Relaxed surfaces of Mg3BiN (Pm-3m)

Miller indices refer to the conventional cell with roughly a = 4.4 Å. A slab's termination, or an adsorbate's site, needn't be the most stable one. Unless it was free, the lattice is the bulk crystal's, which may come from another functional.

A (100) slab (4 Bi, 12 Mg and 4 N atoms), relaxed in r2SCAN with the first 10 atoms held:
20
Lattice="4.3955 0 0 0 4.3955 0 0 0 29.8444" pbc="T T F"
Mg 2.198 0 11.626
Mg 0 2.198 11.626
N 2.198 2.198 11.626
Bi 0 0 13.823
Mg 2.198 2.198 13.823
Mg 2.198 0 16.021
Mg 0 2.198 16.021
N 2.198 2.198 16.021
Bi 0 0 18.219
Mg 2.198 2.198 18.219
Mg 2.198 0 7.222
Mg 0 2.198 7.222
N 2.198 2.198 7.254
Bi 0 0 9.368
Mg 2.198 2.198 9.453
N 2.198 2.198 20.371
Mg 2.198 0 20.477
Mg 0 2.198 20.477
Mg 2.198 2.198 22.502
Bi 0 0 22.886

A (210) slab (12 Bi, 36 Mg and 12 N atoms), relaxed in r2SCAN:
60
Lattice="8.7911 0 0 0 9.8287 0 0 0 26.2545" pbc="T T F"
Bi 0.024 9.818 7.042
Mg 2.212 4.756 7.578
Mg 8.383 2.794 7.928
Mg 4.518 3.057 8.303
Mg 1.998 8.014 8.312
Mg 6.87 7.965 8.283
N 2.458 2.982 8.41
Bi 4.463 6.332 8.374
N 6.465 2.781 8.517
Bi 8.781 5.827 9.003
Mg 2.018 1.078 9.08
Mg 6.674 0.942 9.288
Mg 6.663 3.977 10.139
Mg 4.366 8.829 10.226
N 2.216 8.925 10.209
N 6.563 8.852 10.219
Mg 0.027 8.966 10.21
Mg 2.148 3.829 10.293
Mg 2.206 6.868 11.059
Mg 6.586 6.916 11.147
Bi 4.39 1.92 11.232
Bi 0.017 1.985 11.254
N 6.568 4.98 12.019
Mg 0.005 4.944 12.091
Mg 4.409 4.899 12.127
N 2.246 4.954 12.076
Mg 2.208 0.039 12.175
Mg 6.588 0 12.217
Mg 6.6 2.962 13.067
Bi 0.002 7.872 13.102
Mg 2.204 2.935 13.188
Bi 4.398 7.854 13.152
Mg 2.192 5.898 14.038
Mg 0.013 0.998 14.128
Mg 6.603 5.859 14.08
N 2.173 0.917 14.235
N 6.642 0.944 14.179
Mg 4.401 0.953 14.164
Bi 4.413 3.912 15
Bi 8.785 3.978 15.023
Mg 2.191 8.81 15.107
Mg 6.602 8.858 15.195
Mg 6.543 2.068 15.962
Mg 4.422 6.76 16.044
N 6.611 6.801 16.046
N 2.167 6.874 16.036
Mg 8.762 6.896 16.028
Mg 2.267 1.921 16.116
Mg 2.279 4.955 16.967
Mg 6.414 4.82 17.175
Bi 4.385 0.07 17.251
N 2.07 3.117 17.738
N 6.853 2.915 17.844
Mg 6.394 7.712 17.942
Bi 0.067 9.394 17.88
Mg 0.123 2.841 17.952
Mg 2.475 7.761 17.972
Mg 3.988 3.103 18.327
Mg 6.607 1.142 18.677
Bi 4.419 5.908 19.213

A (110) slab (5 Bi, 15 Mg and 5 N atoms), relaxed in r2SCAN:
25
Lattice="4.3955 0 0 0 6.2162 0 0 0 30.0006" pbc="T T F"
Mg 2.198 1.603 7.707
Bi 0 3.189 8.391
Mg 0 6.169 8.889
N 2.198 0.069 8.983
Mg 2.198 4.536 10.143
Mg 2.198 1.497 10.511
Mg 0 3.127 11.842
N 2.198 3.125 11.862
Bi 0 6.194 11.921
Mg 2.198 4.689 13.412
Mg 2.198 1.56 13.478
Bi 0 3.103 15
Mg 0 6.199 15
N 2.198 6.21 15
Mg 2.198 1.56 16.523
Mg 2.198 4.689 16.588
N 2.198 3.125 18.139
Bi 0 6.194 18.08
Mg 0 3.127 18.158
Mg 2.198 1.497 19.49
Mg 2.198 4.536 19.857
N 2.198 0.069 21.018
Mg 0 6.169 21.111
Bi 0 3.189 21.61
Mg 2.198 1.603 22.294

A (310) slab (16 Bi, 48 Mg and 16 N atoms), relaxed in r2SCAN:
80
Lattice="8.7911 0 0 0 13.8999 0 0 0 25.5799" pbc="T T F"
Mg 2.198 4.535 7.513
Mg 2.198 11.388 7.569
Bi 4.447 9.742 7.711
Bi 8.74 9.742 7.711
Mg 4.556 2.717 8.045
Mg 8.631 2.717 8.045
N 2.198 2.596 8.059
N 6.593 2.404 8.175
Mg 6.593 7.772 8.587
Mg 2.198 7.998 8.645
Mg 2.198 0.679 8.844
Bi 4.418 5.649 8.91
Bi 8.769 5.649 8.91
Mg 6.593 0.569 8.963
N 2.198 12.539 9.299
Mg 4.468 12.323 9.405
Mg 8.719 12.323 9.405
N 6.593 12.539 9.587
Mg 6.593 10.434 9.722
Mg 6.593 3.598 9.889
Mg 2.198 3.363 10.1
Mg 2.198 10.425 10.189
Mg 0.001 8.449 10.618
Mg 4.394 8.449 10.618
N 6.593 8.392 10.622
Bi 0.037 1.33 10.81
Bi 4.359 1.33 10.81
N 2.198 8.365 10.767
Mg 2.198 6.259 11.151
Mg 6.593 6.345 11.32
Mg 2.198 13.192 11.544
Mg 6.593 13.063 11.61
Mg 4.402 4.236 11.936
N 6.593 4.239 11.923
Mg 8.785 4.236 11.936
N 2.198 4.218 12
Bi 0.033 11.116 12.215
Bi 4.362 11.116 12.215
Mg 6.593 2.094 12.701
Mg 6.593 9.129 12.706
Mg 2.198 2.076 12.879
Mg 2.198 8.941 12.874
Bi 4.429 6.954 13.365
Bi 8.758 6.954 13.365
Mg 0.006 13.834 13.644
Mg 4.389 13.834 13.644
N 6.593 13.852 13.58
N 2.198 13.831 13.657
Mg 6.593 4.878 14.036
Mg 2.198 5.007 13.97
Mg 2.198 11.725 14.26
Mg 6.593 11.811 14.429
Bi 4.432 2.84 14.77
Bi 8.754 2.84 14.77
N 6.593 9.705 14.813
Mg 4.397 9.621 14.962
Mg 8.79 9.621 14.962
N 2.198 9.678 14.958
Mg 6.593 7.645 15.391
Mg 6.593 0.807 15.479
Mg 2.198 0.572 15.691
Mg 2.198 7.636 15.858
N 2.198 5.53 15.993
Mg 0.072 5.747 16.175
Mg 4.324 5.747 16.175
N 6.593 5.531 16.281
Mg 2.198 3.601 16.617
Mg 6.593 3.491 16.736
Bi 0.022 12.421 16.67
Bi 4.373 12.421 16.67
Mg 6.593 10.072 16.935
Mg 2.198 10.298 16.993
N 2.198 1.766 17.405
Mg 0.16 1.453 17.535
Mg 4.235 1.453 17.535
N 6.593 1.574 17.521
Bi 0.052 8.328 17.868
Bi 4.344 8.328 17.868
Mg 6.593 6.681 18.011
Mg 6.593 13.534 18.067

A (100) slab (16 Bi, 48 Mg and 16 N atoms), relaxed in r2SCAN:
80
Lattice="6.2162 0 0 0 12.4325 0 0 0 32.0422" pbc="T T F"
Bi 3.108 3.232 7.013
Bi 0 12.309 7.013
Mg 3.108 0.279 7.317
Mg 0 2.829 7.317
Mg 1.679 4.634 9.319
Mg 4.537 4.634 9.319
Mg 1.429 10.907 9.319
Mg 4.787 10.907 9.319
Mg 1.554 1.554 9.4
Mg 4.662 1.554 9.4
N 0 3.198 9.406
N 3.108 12.343 9.406
N 3.108 6.304 9.557
Mg 1.554 7.77 9.599
Mg 4.662 7.77 9.599
N 0 9.237 9.557
Bi 0 0.024 11.632
Bi 3.108 3.084 11.632
Mg 0 3.153 11.598
Bi 0 6.174 11.6
Bi 3.108 9.367 11.6
Mg 3.108 12.387 11.598
Mg 3.108 6.181 11.686
Mg 0 9.36 11.686
N 3.108 0.003 13.829
Mg 1.554 1.554 13.801
Mg 4.662 1.554 13.801
N 0 3.105 13.829
Mg 1.556 4.639 13.838
Mg 4.66 4.639 13.838
N 3.108 6.204 13.836
Mg 1.554 7.77 13.814
Mg 4.662 7.77 13.814
N 0 9.336 13.836
Mg 1.552 10.902 13.838
Mg 4.664 10.902 13.838
Bi 0 0.004 16.042
Mg 3.108 0.01 16.018
Mg 0 3.098 16.018
Bi 3.108 3.104 16.042
Bi 0 6.22 16
Mg 3.108 6.226 16.024
Mg 0 9.315 16.024
Bi 3.108 9.321 16
Mg 1.554 1.554 18.228
Mg 4.662 1.554 18.228
N 0 3.12 18.206
Mg 1.552 4.686 18.205
Mg 4.664 4.686 18.205
N 3.108 6.219 18.213
Mg 1.554 7.77 18.241
Mg 4.662 7.77 18.241
N 0 9.322 18.213
Mg 1.556 10.855 18.205
Mg 4.66 10.855 18.205
N 3.108 12.421 18.206
Mg 0 3.143 20.356
Bi 3.108 3.151 20.442
Bi 0 6.241 20.41
Mg 3.108 6.171 20.444
Bi 3.108 9.3 20.41
Mg 0 9.37 20.444
Bi 0 12.39 20.442
Mg 3.108 12.397 20.356
Mg 1.554 1.554 22.444
Mg 4.662 1.554 22.444
N 3.108 0.088 22.485
N 0 3.021 22.485
N 3.108 6.127 22.637
Mg 1.554 7.77 22.642
Mg 4.662 7.77 22.642
N 0 9.414 22.637
Mg 1.429 4.691 22.723
Mg 4.787 4.691 22.723
Mg 1.679 10.85 22.723
Mg 4.537 10.85 22.723
Mg 3.108 6.495 24.725
Mg 0 9.045 24.725
Bi 0 6.093 25.029
Bi 3.108 9.448 25.029
